Relaxed structures: Fm-3m RbI(100) on Cmc21 Rb2S3(100)

6 cells of RbI(100) on 2 of Rb2S3(100), with [011] along [010]; the film is strained by +0.2% and −1.6% in the plane and +0.3% along its normal. The learned potential PET-MAD placed the film on the substrate, for up to three pairs of terminations. DFT then relaxed up to 6 Å on each side of the interface, with the rest of the substrate held and the rest of the film rigid, and the same atoms of each slab alone.

The interface (30 I, 70 Rb and 60 S atoms), relaxed in r2SCAN+rVV10:
160
Lattice="0 10.3684 0 -15.2767 0 0 0 0 50.4" pbc="T T F"
S -8.808 3.045 7.441
S -1.169 3.045 7.441
S -12.625 7.331 7.439
S -4.986 7.331 7.439
Rb -13.49 4.271 8.75
Rb -5.852 4.271 8.75
Rb -9.668 6.092 8.754
Rb -2.029 6.092 8.754
S -9.975 2.86 9.132
S -2.337 2.86 9.132
S -13.804 7.5 9.126
S -6.166 7.5 9.126
Rb -15.235 0.663 9.272
Rb -7.597 0.663 9.272
Rb -11.425 9.7 9.279
Rb -3.786 9.7 9.279
S -8.836 3.512 10.765
S -1.197 3.512 10.765
S -12.666 6.855 10.761
S -5.028 6.855 10.761
S -12.69 1.789 11.093
S -5.052 1.789 11.093
S -8.875 8.586 11.09
S -1.237 8.586 11.09
Rb -9.77 1.085 12.788
Rb -2.132 1.085 12.788
S -13.875 2.134 12.788
S -6.236 2.134 12.788
Rb -11.477 4.443 12.788
Rb -3.839 4.443 12.788
Rb -7.658 5.926 12.788
Rb -0.02 5.926 12.788
S -10.056 8.234 12.788
S -2.417 8.234 12.788
Rb -13.589 9.284 12.788
Rb -5.951 9.284 12.788
S -12.71 1.681 14.458
S -5.072 1.681 14.458
S -8.891 8.688 14.458
S -1.253 8.688 14.458
S -8.891 3.503 14.85
S -1.253 3.503 14.85
S -12.71 6.865 14.85
S -5.072 6.865 14.85
Rb -7.658 0.741 16.52
Rb -0.02 0.741 16.52
S -10.056 3.05 16.52
S -2.417 3.05 16.52
Rb -13.589 4.1 16.52
Rb -5.951 4.1 16.52
Rb -9.77 6.269 16.52
Rb -2.132 6.269 16.52
S -13.875 7.318 16.52
S -6.236 7.318 16.52
Rb -11.477 9.627 16.52
Rb -3.839 9.627 16.52
S -8.891 3.503 18.189
S -1.253 3.503 18.189
S -12.71 6.865 18.189
S -5.072 6.865 18.189
S -12.71 1.681 18.581
S -5.072 1.681 18.581
S -8.891 8.688 18.581
S -1.253 8.688 18.581
Rb -9.772 1.066 20.227
Rb -2.122 1.072 20.249
Rb -11.478 4.416 20.195
Rb -7.651 5.928 20.213
Rb -0.022 5.92 20.223
S -2.437 8.213 20.243
Rb -13.584 9.286 20.237
Rb -5.957 9.307 20.237
S -13.89 2.134 20.253
S -6.243 2.157 20.252
Rb -3.812 4.446 20.254
S -10.065 8.226 20.255
S -12.705 1.721 21.941
S -5.055 1.754 21.942
S -1.241 8.589 21.929
S -8.889 8.663 21.946
S -8.848 3.488 22.164
S -1.151 3.507 22.245
S -12.639 6.824 22.151
S -5.034 6.857 22.153
S -9.95 2.898 23.841
S -13.771 7.479 23.78
S -6.125 7.479 23.821
Rb -15.275 0.587 23.901
S -2.319 2.867 23.853
Rb -3.728 9.715 23.901
Rb -7.552 0.658 23.974
Rb -9.721 6.119 23.98
Rb -11.434 9.762 23.977
Rb -13.465 4.212 24.125
Rb -5.824 4.269 24.158
Rb -1.884 6.175 24.323
S -4.879 7.138 25.431
S -8.728 3.337 25.455
S -12.614 7.079 25.456
S -1.2 3.211 25.567
I -1.559 9.857 27.188
I -11.727 10.315 27.95
I -6.626 10.302 27.852
Rb -3.764 2.494 28.031
Rb -14.481 2.447 28.236
Rb -9.144 7.46 28.234
Rb -14.153 7.619 28.282
I -6.553 4.843 28.387
I -11.771 4.902 28.418
Rb -4.219 7.633 28.436
Rb -9.195 2.422 28.46
I -1.521 5.284 28.588
I -3.983 2.342 31.819
Rb -11.676 10.184 31.825
Rb -6.605 10.211 31.8
I -14.281 2.345 31.902
Rb -6.565 4.945 31.949
I -9.124 7.587 31.88
Rb -11.71 4.973 31.967
Rb -1.503 5.013 32.045
I -14.21 7.618 31.97
I -4.086 7.62 32.029
Rb -1.502 10.119 31.952
I -9.149 2.385 32.05
Rb -14.229 2.381 35.6
Rb -9.137 2.381 35.6
Rb -4.044 2.381 35.6
I -11.683 4.973 35.6
I -6.591 4.973 35.6
I -1.498 4.973 35.6
Rb -14.229 7.565 35.6
Rb -9.137 7.565 35.6
Rb -4.044 7.565 35.6
I -11.683 10.157 35.6
I -6.591 10.157 35.6
I -1.498 10.157 35.6
I -14.233 2.383 39.265
I -9.141 2.383 39.265
I -4.049 2.383 39.265
Rb -11.672 4.983 39.273
Rb -6.58 4.983 39.273
Rb -1.488 4.983 39.273
I -14.233 7.567 39.265
I -9.141 7.567 39.265
I -4.049 7.567 39.265
Rb -11.672 10.167 39.273
Rb -6.58 10.167 39.273
Rb -1.488 10.167 39.273
Rb -14.228 2.386 42.92
Rb -9.136 2.386 42.92
Rb -4.043 2.386 42.92
I -11.683 4.977 42.942
I -6.591 4.977 42.942
I -1.499 4.977 42.942
Rb -14.228 7.57 42.92
Rb -9.136 7.57 42.92
Rb -4.043 7.57 42.92
I -11.683 10.161 42.942
I -6.591 10.161 42.942
I -1.499 10.161 42.942

The strained slab of Fm-3m RbI(100) alone (30 I and 30 Rb atoms), relaxed in r2SCAN+rVV10:
60
Lattice="0 10.3684 0 -15.2767 0 0 0 0 28" pbc="T T F"
Rb -14.249 2.418 6.711
Rb -9.159 2.411 6.713
Rb -4.058 2.415 6.7
I -11.698 5.01 6.654
I -6.611 5.008 6.673
I -1.521 5.018 6.655
Rb -14.238 7.592 6.704
Rb -9.148 7.6 6.702
Rb -4.063 7.598 6.707
I -11.698 10.189 6.666
I -6.611 10.202 6.655
I -1.516 10.194 6.658
I -4.047 2.389 10.346
Rb -11.689 4.974 10.331
Rb -6.593 4.978 10.344
Rb -1.504 4.982 10.336
I -14.237 7.571 10.346
I -9.145 7.575 10.348
Rb -11.688 10.165 10.336
Rb -6.595 10.163 10.327
Rb -1.5 10.164 10.329
I -14.24 2.389 10.353
I -9.149 2.39 10.354
I -4.053 7.576 10.351
Rb -14.226 2.367 14.005
Rb -9.133 2.367 14.005
Rb -4.041 2.367 14.005
I -11.679 4.959 14.005
I -6.587 4.959 14.005
I -1.495 4.959 14.005
Rb -14.226 7.551 14.005
Rb -9.133 7.551 14.005
Rb -4.041 7.551 14.005
I -11.679 10.144 14.005
I -6.587 10.144 14.005
I -1.495 10.144 14.005
I -14.23 2.37 17.67
I -9.138 2.37 17.67
I -4.045 2.37 17.67
Rb -11.669 4.97 17.677
Rb -6.576 4.97 17.677
Rb -1.484 4.97 17.677
I -14.23 7.554 17.67
I -9.138 7.554 17.67
I -4.045 7.554 17.67
Rb -11.669 10.154 17.677
Rb -6.576 10.154 17.677
Rb -1.484 10.154 17.677
Rb -14.224 2.372 21.325
Rb -9.132 2.372 21.325
Rb -4.04 2.372 21.325
I -11.68 4.964 21.346
I -6.588 4.964 21.346
I -1.495 4.964 21.346
Rb -14.224 7.556 21.325
Rb -9.132 7.556 21.325
Rb -4.04 7.556 21.325
I -11.68 10.148 21.346
I -6.588 10.148 21.346
I -1.495 10.148 21.346
